Relaxed crystal structures

BaNiP2 (Cmcm), relaxed in r2SCAN:
{"group": "Cmcm", "cell": {"a": 4.968, "b": 12.265, "c": 5.812}, "sites": [["Ba", "4c", 0, 0.3355, 0.25], ["Ni", "4a", 0, 0, 0], ["P", "8g", 0.2727, 0.0866, 0.25]]}

CsKNiP2 (Cmcm), relaxed in r2SCAN:
{"group": "Cmcm", "cell": {"a": 6.952, "b": 13.107, "c": 5.81}, "sites": [["Cs", "4c", 0, 0.3972, 0.25], ["K", "4c", 0, 0.789, 0.25], ["Ni", "4a", 0, 0, 0], ["P", "8g", 0.1564, 0.0999, 0.25]]}
